Relaxed structures: amorphous Y0.7Al0.3O0.91N0.39 on 4H-SiC

The learned potential PET-MAD made the insulator by melting and quenching. DFT then relaxed each cell, the stacks only partly.

A periodic stack with two interfaces, and hydrogen caps where the channel is cut (Al13C120H24N20O48Si120Y31), relaxed in r2SCAN:
376
Lattice="9.2284 5.328 0 -9.2284 5.328 0 0 0 46.2946" pbc="T T T"
Si 1.489 2.703 0.052
Si -3.039 5.307 0.307
Si 6.169 5.305 0.276
Si -6.164 5.303 0.412
C -0.009 1.769 0.611
C 3.07 1.773 0.625
C 4.645 4.348 0.562
C -1.542 4.37 0.618
C 1.52 4.487 0.576
C 7.771 4.494 0.571
C -3.042 7.105 0.583
C 0.007 7.111 0.588
C 3.103 7.069 0.611
C 6.15 7.092 0.593
C -4.597 4.433 0.673
C 1.556 9.701 0.658
Si -0.013 1.774 2.476
Si 3.074 1.783 2.54
Si -1.525 4.423 2.515
Si 4.614 4.42 2.493
Si 1.525 4.465 2.461
Si 7.716 4.456 2.502
Si -3.065 7.108 2.512
Si 0.01 7.096 2.467
Si 3.075 7.086 2.476
Si 6.154 7.099 2.508
Si 1.531 9.752 2.543
Si -4.612 4.431 2.591
C -1.538 0.888 3.142
C 1.538 0.888 3.142
C -6.152 3.552 3.142
C -3.076 3.552 3.142
C 0 3.552 3.142
C 3.076 3.552 3.142
C 6.152 3.552 3.142
C -4.614 6.216 3.142
C -1.538 6.216 3.142
C 1.538 6.216 3.142
C 4.614 6.216 3.142
C 0 8.88 3.142
Si -1.538 0.888 5.036
Si 1.538 0.888 5.036
Si -6.152 3.552 5.036
Si -3.076 3.552 5.036
Si 0 3.552 5.036
Si 3.076 3.552 5.036
Si 6.152 3.552 5.036
Si -4.614 6.216 5.036
Si -1.538 6.216 5.036
Si 1.538 6.216 5.036
Si 4.614 6.216 5.036
Si 0 8.88 5.036
C -3.076 1.776 5.666
C 0 1.776 5.666
C 3.076 1.776 5.666
C -7.69 4.44 5.666
C -4.614 4.44 5.666
C -1.538 4.44 5.666
C 1.538 4.44 5.666
C 4.614 4.44 5.666
C 7.69 4.44 5.666
C -3.076 7.104 5.666
C 0 7.104 5.666
C 3.076 7.104 5.666
Si -3.076 1.776 7.554
Si 0 1.776 7.554
Si 3.076 1.776 7.554
Si -7.69 4.44 7.554
Si -4.614 4.44 7.554
Si -1.538 4.44 7.554
Si 1.538 4.44 7.554
Si 4.614 4.44 7.554
Si 7.69 4.44 7.554
Si -3.076 7.104 7.554
Si 0 7.104 7.554
Si 3.076 7.104 7.554
C 0 0 8.178
C -4.614 2.664 8.178
C -1.538 2.664 8.178
C 1.538 2.664 8.178
C 4.614 2.664 8.178
C -6.152 5.328 8.178
C -3.076 5.328 8.178
C 0 5.328 8.178
C 3.076 5.328 8.178
C 6.152 5.328 8.178
C -1.538 7.992 8.178
C 1.538 7.992 8.178
Si 0 0 10.071
Si -4.614 2.664 10.071
Si -1.538 2.664 10.071
Si 1.538 2.664 10.071
Si 4.614 2.664 10.071
Si -6.152 5.328 10.071
Si -3.076 5.328 10.071
Si 0 5.328 10.071
Si 3.076 5.328 10.071
Si 6.152 5.328 10.071
Si -1.538 7.992 10.071
Si 1.538 7.992 10.071
C -3.076 1.776 10.702
C 0 1.776 10.702
C 3.076 1.776 10.702
C -7.69 4.44 10.702
C -4.614 4.44 10.702
C -1.538 4.44 10.702
C 1.538 4.44 10.702
C 4.614 4.44 10.702
C 7.69 4.44 10.702
C -3.076 7.104 10.702
C 0 7.104 10.702
C 3.076 7.104 10.702
H -3.076 1.776 11.772
H 0 1.776 11.772
H 3.076 1.776 11.772
H -7.69 4.44 11.772
H -4.614 4.44 11.772
H -1.538 4.44 11.772
H 1.538 4.44 11.772
H 4.614 4.44 11.772
H 7.69 4.44 11.772
H -3.076 7.104 11.772
H 0 7.104 11.772
H 3.076 7.104 11.772
H -3.076 1.776 15.632
H 0 1.776 15.632
H 3.076 1.776 15.632
H -7.69 4.44 15.632
H -4.614 4.44 15.632
H -1.538 4.44 15.632
H 1.538 4.44 15.632
H 4.614 4.44 15.632
H 7.69 4.44 15.632
H -3.076 7.104 15.632
H 0 7.104 15.632
H 3.076 7.104 15.632
C -3.076 1.776 16.702
C 0 1.776 16.702
C 3.076 1.776 16.702
C -7.69 4.44 16.702
C -4.614 4.44 16.702
C -1.538 4.44 16.702
C 1.538 4.44 16.702
C 4.614 4.44 16.702
C 7.69 4.44 16.702
C -3.076 7.104 16.702
C 0 7.104 16.702
C 3.076 7.104 16.702
Si 0 0 17.333
Si -4.614 2.664 17.333
Si -1.538 2.664 17.333
Si 1.538 2.664 17.333
Si 4.614 2.664 17.333
Si -6.152 5.328 17.333
Si -3.076 5.328 17.333
Si 0 5.328 17.333
Si 3.076 5.328 17.333
Si 6.152 5.328 17.333
Si -1.538 7.992 17.333
Si 1.538 7.992 17.333
C 0 0 19.227
C -4.614 2.664 19.227
C -1.538 2.664 19.227
C 1.538 2.664 19.227
C 4.614 2.664 19.227
C -6.152 5.328 19.227
C -3.076 5.328 19.227
C 0 5.328 19.227
C 3.076 5.328 19.227
C 6.152 5.328 19.227
C -1.538 7.992 19.227
C 1.538 7.992 19.227
Si -3.076 1.776 19.85
Si 0 1.776 19.85
Si 3.076 1.776 19.85
Si -7.69 4.44 19.85
Si -4.614 4.44 19.85
Si -1.538 4.44 19.85
Si 1.538 4.44 19.85
Si 4.614 4.44 19.85
Si 7.69 4.44 19.85
Si -3.076 7.104 19.85
Si 0 7.104 19.85
Si 3.076 7.104 19.85
C -3.076 1.776 21.738
C 0 1.776 21.738
C 3.076 1.776 21.738
C -7.69 4.44 21.738
C -4.614 4.44 21.738
C -1.538 4.44 21.738
C 1.538 4.44 21.738
C 4.614 4.44 21.738
C 7.69 4.44 21.738
C -3.076 7.104 21.738
C 0 7.104 21.738
C 3.076 7.104 21.738
Si -1.538 0.888 22.368
Si 1.538 0.888 22.368
Si -6.152 3.552 22.368
Si -3.076 3.552 22.368
Si 0 3.552 22.368
Si 3.076 3.552 22.368
Si 6.152 3.552 22.368
Si -4.614 6.216 22.368
Si -1.538 6.216 22.368
Si 1.538 6.216 22.368
Si 4.614 6.216 22.368
Si 0 8.88 22.368
C -1.538 0.888 24.262
C 1.538 0.888 24.262
C -6.152 3.552 24.262
C -3.076 3.552 24.262
C 0 3.552 24.262
C 3.076 3.552 24.262
C 6.152 3.552 24.262
C -4.614 6.216 24.262
C -1.538 6.216 24.262
C 1.538 6.216 24.262
C 4.614 6.216 24.262
C 0 8.88 24.262
Si -1.553 4.441 24.836
Si -0.002 7.121 24.829
Si -0.01 1.763 24.891
Si 3.078 1.78 24.884
Si -4.622 4.442 24.916
Si 1.545 4.438 24.857
Si -3.088 7.108 24.902
Si 3.092 7.099 24.936
Si -1.548 9.76 24.912
Si 1.545 9.759 24.879
Si -3.085 1.788 24.953
Si 4.627 4.456 24.972
C 3.063 1.813 26.742
C -1.566 4.47 26.747
C -0.009 7.14 26.709
C 1.552 9.745 26.747
C -0.031 1.759 26.783
C 1.514 4.434 26.812
C -4.645 4.461 26.808
C -3.103 7.1 26.757
C 3.078 7.085 26.84
C -1.535 9.745 26.779
C -3.093 1.858 26.889
C 4.636 4.485 26.906
Si -0.028 5.376 26.968
Si -6.186 5.384 27.34
Si 1.517 2.619 27.37
Si -1.52 2.725 27.421
Si -3.118 5.363 27.422
Si 1.537 7.961 27.392
Si 0.013 10.597 27.352
Si 4.621 2.668 27.492
Si -1.585 7.949 27.457
Si -4.689 2.725 27.598
Si 3.05 5.32 27.576
Si 6.271 5.403 27.554
O 1.428 2.61 29.001
O -3.051 5.219 29.037
O -6.316 5.537 28.983
O 1.433 7.828 29.01
O 0.164 10.501 28.979
O -1.312 3.035 29.086
N -1.508 7.71 29.109
N 6.597 5.602 29.225
N -4.6 7.916 29.168
N -4.907 2.918 29.334
N 2.817 5.204 29.29
Y 0.612 4.448 30.036
Al -5.798 4.334 30.081
Y 4.93 4.588 30.206
Y -0.863 1.202 30.258
Y -0.097 8.744 30.294
Y 3.035 1.973 30.498
Y -3.025 3.579 30.554
Y -2.833 6.835 30.648
Y 2.793 6.927 30.685
O -4.843 5.346 31.241
O 2.162 9.101 31.19
O 1.146 3.02 31.487
O 4.861 2.926 31.7
O -1.84 4.952 31.671
O 1.038 5.955 31.759
O -2.337 1.812 31.861
O 4.3 5.985 31.956
O -1.188 7.784 32.011
O 0.024 10.605 31.988
Al 1.432 9.74 32.697
Al 5.416 6.946 32.904
Al 0.082 6.991 32.927
Al -4.936 5.164 33.086
N -4.37 3.348 33.34
Y 1.172 4.134 33.349
O -6.65 5.499 33.441
Y -1.048 1.089 33.635
Y 5.17 3.166 33.774
N 1.138 8.28 33.764
O -0.583 3.083 34.003
Y -2.213 4.664 33.95
O -0.273 5.85 34.242
N -3.915 6.27 34.164
O 6.091 5.941 34.252
N 3.017 3.276 34.354
Y 3.192 8.028 34.884
O 0.072 0.312 35.299
Y 2.087 1.34 35.452
O -2.421 8.638 35.615
Y -0.129 8.872 35.566
O 2.457 6.058 35.773
Al 2.818 4.212 35.902
O -6.645 4.186 36.244
O -2.213 4.966 36.265
Y 0.042 5.472 36.535
Y -3.502 6.708 36.512
N 1.286 3.474 36.581
Y 6.211 5.272 36.651
O 4.892 7.224 36.952
N 4.198 4.491 37.098
O -5.812 6.504 37.226
O 0.16 7.594 37.232
Al 3.45 6.202 37.331
Al -6.06 4.808 37.81
O -0.962 1.995 37.993
Y -2.764 3.422 38.034
Al 0.397 3.123 38.155
O -0.591 4.647 38.485
O -3.495 7.41 38.57
Al 1.171 7.897 38.646
Y 3.615 3.023 38.747
O -4.54 4.531 38.656
O 7.178 4.978 38.654
N 2.369 6.484 38.767
O 1.851 9.558 38.866
Al -1.459 1.128 39.475
N 1.477 3.166 39.617
Y -2.35 8.528 39.904
N -2.92 2.228 40.068
O 0.087 7.845 40.094
Y 0.867 5.356 40.189
O 4.646 4.185 40.262
Y 4.274 6.408 40.326
N -0.249 0.883 40.949
Y -4.411 4.419 41.012
Y 1.247 9.716 40.986
Al 0.865 2.439 41.173
O 3.382 8.174 41.35
O -6.28 5.431 41.754
O 2.37 5.575 41.794
O -2.966 8.175 41.937
O -0.22 3.67 42.058
Y -2.122 1.733 42.288
O 2.313 2.716 42.267
O 5.212 6.028 42.387
Y 4.419 3.947 42.526
N -2.877 4.731 42.583
Y 3.336 7.187 43.353
Al -1.422 4.126 43.497
Y 1.428 4.48 43.505
Y -2.616 6.823 43.492
Y -6.637 6.435 43.67
N -1.62 2.538 44.414
N -4.657 7.488 44.425
N 3.302 5.209 44.492
N -0.457 5.358 44.486
O -8.517 5.442 44.625
O 1.675 7.929 44.595
O -4.621 2.925 44.701
O -1.555 8.258 44.67
O 1.552 2.706 44.755
Si -1.538 2.592 46.078
Si -9.064 5.38 46.139
Si -4.605 7.877 46.082
Si 3.132 5.296 46.153
Si -0.101 5.362 46.151
Si 1.575 7.93 46.19
Si -1.472 8.051 46.236
Si 4.605 7.978 46.26

A periodic stack with two interfaces, and hydrogen caps where the channel is cut (Al13C120H24N20O48Si120Y31), relaxed in r2SCAN:
376
Lattice="9.2284 5.328 0 -9.2284 5.328 0 0 0 46.8611" pbc="T T T"
Si -1.545 2.632 0.037
Si -6.18 5.329 0.025
Si -1.625 7.957 0.01
Si 1.518 2.635 0.103
Si 4.574 2.68 0.052
Si 6.134 5.315 0.051
C -0.025 7.101 0.536
C -0.021 1.737 0.628
C -4.657 4.409 0.614
C -1.574 4.424 0.597
C 4.567 4.463 0.613
C 3.046 7.072 0.573
C 6.122 7.098 0.614
C -1.555 9.746 0.589
C 1.5 9.77 0.603
C 1.493 4.424 0.653
C -6.169 7.091 0.658
C -3.123 7.097 0.68
Si -0.004 1.762 2.518
Si -4.621 4.43 2.501
Si -1.543 4.436 2.501
Si 1.531 4.441 2.529
Si 4.605 4.448 2.518
Si -6.151 7.096 2.536
Si -3.084 7.101 2.534
Si -0.003 7.103 2.489
Si 3.075 7.098 2.493
Si 6.142 7.108 2.511
Si -1.534 9.764 2.501
Si 1.526 9.771 2.501
C -1.538 0.888 3.142
C 1.538 0.888 3.142
C -6.152 3.552 3.142
C -3.076 3.552 3.142
C 0 3.552 3.142
C 3.076 3.552 3.142
C 6.152 3.552 3.142
C -4.614 6.216 3.142
C -1.538 6.216 3.142
C 1.538 6.216 3.142
C 4.614 6.216 3.142
C 0 8.88 3.142
Si -1.538 0.888 5.036
Si 1.538 0.888 5.036
Si -6.152 3.552 5.036
Si -3.076 3.552 5.036
Si 0 3.552 5.036
Si 3.076 3.552 5.036
Si 6.152 3.552 5.036
Si -4.614 6.216 5.036
Si -1.538 6.216 5.036
Si 1.538 6.216 5.036
Si 4.614 6.216 5.036
Si 0 8.88 5.036
C -3.076 1.776 5.666
C 0 1.776 5.666
C 3.076 1.776 5.666
C -7.69 4.44 5.666
C -4.614 4.44 5.666
C -1.538 4.44 5.666
C 1.538 4.44 5.666
C 4.614 4.44 5.666
C 7.69 4.44 5.666
C -3.076 7.104 5.666
C 0 7.104 5.666
C 3.076 7.104 5.666
Si -3.076 1.776 7.554
Si 0 1.776 7.554
Si 3.076 1.776 7.554
Si -7.69 4.44 7.554
Si -4.614 4.44 7.554
Si -1.538 4.44 7.554
Si 1.538 4.44 7.554
Si 4.614 4.44 7.554
Si 7.69 4.44 7.554
Si -3.076 7.104 7.554
Si 0 7.104 7.554
Si 3.076 7.104 7.554
C 0 0 8.178
C -4.614 2.664 8.178
C -1.538 2.664 8.178
C 1.538 2.664 8.178
C 4.614 2.664 8.178
C -6.152 5.328 8.178
C -3.076 5.328 8.178
C 0 5.328 8.178
C 3.076 5.328 8.178
C 6.152 5.328 8.178
C -1.538 7.992 8.178
C 1.538 7.992 8.178
Si 0 0 10.071
Si -4.614 2.664 10.071
Si -1.538 2.664 10.071
Si 1.538 2.664 10.071
Si 4.614 2.664 10.071
Si -6.152 5.328 10.071
Si -3.076 5.328 10.071
Si 0 5.328 10.071
Si 3.076 5.328 10.071
Si 6.152 5.328 10.071
Si -1.538 7.992 10.071
Si 1.538 7.992 10.071
C -3.076 1.776 10.702
C 0 1.776 10.702
C 3.076 1.776 10.702
C -7.69 4.44 10.702
C -4.614 4.44 10.702
C -1.538 4.44 10.702
C 1.538 4.44 10.702
C 4.614 4.44 10.702
C 7.69 4.44 10.702
C -3.076 7.104 10.702
C 0 7.104 10.702
C 3.076 7.104 10.702
H -3.076 1.776 11.772
H 0 1.776 11.772
H 3.076 1.776 11.772
H -7.69 4.44 11.772
H -4.614 4.44 11.772
H -1.538 4.44 11.772
H 1.538 4.44 11.772
H 4.614 4.44 11.772
H 7.69 4.44 11.772
H -3.076 7.104 11.772
H 0 7.104 11.772
H 3.076 7.104 11.772
H -3.076 1.776 15.632
H 0 1.776 15.632
H 3.076 1.776 15.632
H -7.69 4.44 15.632
H -4.614 4.44 15.632
H -1.538 4.44 15.632
H 1.538 4.44 15.632
H 4.614 4.44 15.632
H 7.69 4.44 15.632
H -3.076 7.104 15.632
H 0 7.104 15.632
H 3.076 7.104 15.632
C -3.076 1.776 16.702
C 0 1.776 16.702
C 3.076 1.776 16.702
C -7.69 4.44 16.702
C -4.614 4.44 16.702
C -1.538 4.44 16.702
C 1.538 4.44 16.702
C 4.614 4.44 16.702
C 7.69 4.44 16.702
C -3.076 7.104 16.702
C 0 7.104 16.702
C 3.076 7.104 16.702
Si 0 0 17.333
Si -4.614 2.664 17.333
Si -1.538 2.664 17.333
Si 1.538 2.664 17.333
Si 4.614 2.664 17.333
Si -6.152 5.328 17.333
Si -3.076 5.328 17.333
Si 0 5.328 17.333
Si 3.076 5.328 17.333
Si 6.152 5.328 17.333
Si -1.538 7.992 17.333
Si 1.538 7.992 17.333
C 0 0 19.227
C -4.614 2.664 19.227
C -1.538 2.664 19.227
C 1.538 2.664 19.227
C 4.614 2.664 19.227
C -6.152 5.328 19.227
C -3.076 5.328 19.227
C 0 5.328 19.227
C 3.076 5.328 19.227
C 6.152 5.328 19.227
C -1.538 7.992 19.227
C 1.538 7.992 19.227
Si -3.076 1.776 19.85
Si 0 1.776 19.85
Si 3.076 1.776 19.85
Si -7.69 4.44 19.85
Si -4.614 4.44 19.85
Si -1.538 4.44 19.85
Si 1.538 4.44 19.85
Si 4.614 4.44 19.85
Si 7.69 4.44 19.85
Si -3.076 7.104 19.85
Si 0 7.104 19.85
Si 3.076 7.104 19.85
C -3.076 1.776 21.738
C 0 1.776 21.738
C 3.076 1.776 21.738
C -7.69 4.44 21.738
C -4.614 4.44 21.738
C -1.538 4.44 21.738
C 1.538 4.44 21.738
C 4.614 4.44 21.738
C 7.69 4.44 21.738
C -3.076 7.104 21.738
C 0 7.104 21.738
C 3.076 7.104 21.738
Si -1.538 0.888 22.369
Si 1.538 0.888 22.369
Si -6.152 3.552 22.369
Si -3.076 3.552 22.369
Si 0 3.552 22.369
Si 3.076 3.552 22.369
Si 6.152 3.552 22.369
Si -4.614 6.216 22.369
Si -1.538 6.216 22.369
Si 1.538 6.216 22.369
Si 4.614 6.216 22.369
Si 0 8.88 22.369
C -1.538 0.888 24.262
C 1.538 0.888 24.262
C -6.152 3.552 24.262
C -3.076 3.552 24.262
C 0 3.552 24.262
C 3.076 3.552 24.262
C 6.152 3.552 24.262
C -4.614 6.216 24.262
C -1.538 6.216 24.262
C 1.538 6.216 24.262
C 4.614 6.216 24.262
C 0 8.88 24.262
Si -3.063 1.775 24.911
Si -0.004 1.773 24.939
Si 3.07 1.781 24.925
Si -7.682 4.447 24.865
Si -4.613 4.436 24.876
Si -1.529 4.442 24.882
Si 1.545 4.439 24.925
Si 4.623 4.452 24.92
Si -3.075 7.11 24.876
Si 0.009 7.097 24.871
Si 3.083 7.097 24.886
Si -1.533 9.765 24.897
C -4.587 4.427 26.745
C -7.643 4.461 26.713
C 0.05 7.092 26.744
C -3.031 1.79 26.802
C 3.081 1.795 26.836
C -1.504 4.474 26.774
C 4.657 4.481 26.816
C -3.057 7.122 26.752
C 3.101 7.095 26.767
C -1.491 9.744 26.771
C -0.009 1.772 26.899
C 1.561 4.444 26.854
Si -3.077 5.348 27.303
Si 1.581 8.024 27.305
Si 4.642 2.702 27.381
Si -6.103 5.316 27.418
Si 0.034 5.35 27.41
Si -1.479 7.965 27.356
Si 4.641 7.97 27.374
Si 0.05 10.587 27.401
Si -1.549 2.731 27.462
Si 3.114 5.342 27.463
Si 6.255 5.341 27.521
Si 1.525 2.677 27.58
O 1.562 8.169 28.919
O 4.699 2.727 29.015
O -3.049 5.305 28.954
O -1.348 7.801 28.978
O 4.656 7.89 29.004
O 0.226 10.391 29.048
N -6.049 5.203 29.125
O 3.104 5.391 29.139
O -1.564 3.052 29.157
N 6.456 5.345 29.201
O -0.066 5.379 29.158
N 1.418 2.729 29.302
Al -7.484 4.436 29.948
Al -1.632 4.768 29.851
Y -0.414 1.425 30.329
Y -6.059 7.097 30.281
Y -2.776 8.684 30.318
Y -4.46 4.204 30.378
Y 4.854 6.157 30.459
Y 0.31 7.37 30.489
Y 1.803 4.504 30.672
O -7.767 5.753 31.209
O 2.139 8.534 31.268
N -2.332 5.129 31.549
O -4.216 7.51 31.615
O -3.99 2.539 31.695
O -1.053 8.363 31.802
O 5.982 4.785 31.96
O 0.622 5.781 31.983
O 2.45 2.974 32.195
O 3.371 5.579 32.337
N -0.983 1.651 32.493
Al -3.716 6.104 32.523
N -5.176 5.02 32.813
Y -2.314 3.252 32.949
Y 3.422 7.94 32.947
Y 4.555 3.725 33.188
Y 7.822 4.827 33.226
Y -7.171 6.281 33.233
Y -1.017 6.486 33.386
Y 1.711 5.112 33.949
N -3.148 6.732 34.212
O 0.336 0.324 34.543
N -0.401 4.456 34.535
O -0.666 8.327 34.541
O -3.949 2.841 34.551
O 2.078 7.235 34.562
O 3.024 3.582 34.885
O 6.072 4.58 34.906
Y -4.42 5.015 35.11
Y -0.273 2.397 35.396
O -6.425 5.374 35.425
Y 1.167 9.131 35.505
Y 5.383 6.508 36.009
Y -2.264 8.182 35.966
Y 3.331 3.085 36.898
N -1.909 1.859 36.967
O 1.088 2.726 37.231
O -0.128 9.088 37.191
O -3.95 7.311 37.263
O 4.35 7.73 37.485
O 3.837 5.064 37.575
Y 0.235 4.873 38.208
Y -0.403 1.351 38.439
N -1.19 6.652 38.436
Al 0.224 7.964 38.503
Al 3.509 6.541 38.563
Al -3.059 6.665 38.69
Y -3.212 3.011 38.784
N 1.666 6.732 38.898
O -3.778 5.057 39.129
N -0.731 3.303 39.484
N 0.299 8.967 40.077
N 4.542 7.122 40.194
O 7.393 5.945 40.262
N -3.264 7.392 40.366
Y -0.953 7.063 40.908
Y 2.202 7.993 40.936
Al -0.692 10.114 41.135
Al 5.824 6.177 41.184
Y -4.077 5.56 41.29
Y -0.743 2.788 41.604
Al -3.348 8.526 41.798
O 4.99 4.735 41.94
O 0.288 0.713 42
O -2.31 4.559 41.999
N -1.582 8.898 42.238
O 0.819 7.119 42.324
O -6.249 4.178 42.728
N -2.639 1.528 42.85
O -3.917 7.196 42.888
O 0.993 3.355 42.959
Y 1.584 1.113 43.706
Y 4.612 5.817 43.879
Y -0.166 8.401 43.874
Y -2.877 3.672 43.965
Al 7.561 6.187 44.315
Al -6.119 3.687 44.428
Al 1.322 4.214 44.454
Al -3.391 7.097 44.548
N 9.124 5.34 44.937
N 4.505 7.956 44.997
O 2.821 5.138 45.123
O -1.545 2.47 45.236
O 0.063 5.181 45.181
O -6.286 5.294 45.219
N -3.217 5.428 45.159
O 6.204 5.371 45.24
O -1.815 7.864 45.203
O 1.682 8.158 45.175
O 1.561 2.673 45.324
O 4.615 2.758 45.296
Si 9.2 5.312 46.717
Si -3.139 5.33 46.832
Si -0.043 5.295 46.819
Si 2.991 5.288 46.83
Si 1.541 8.006 46.839
Si 4.58 7.97 46.758
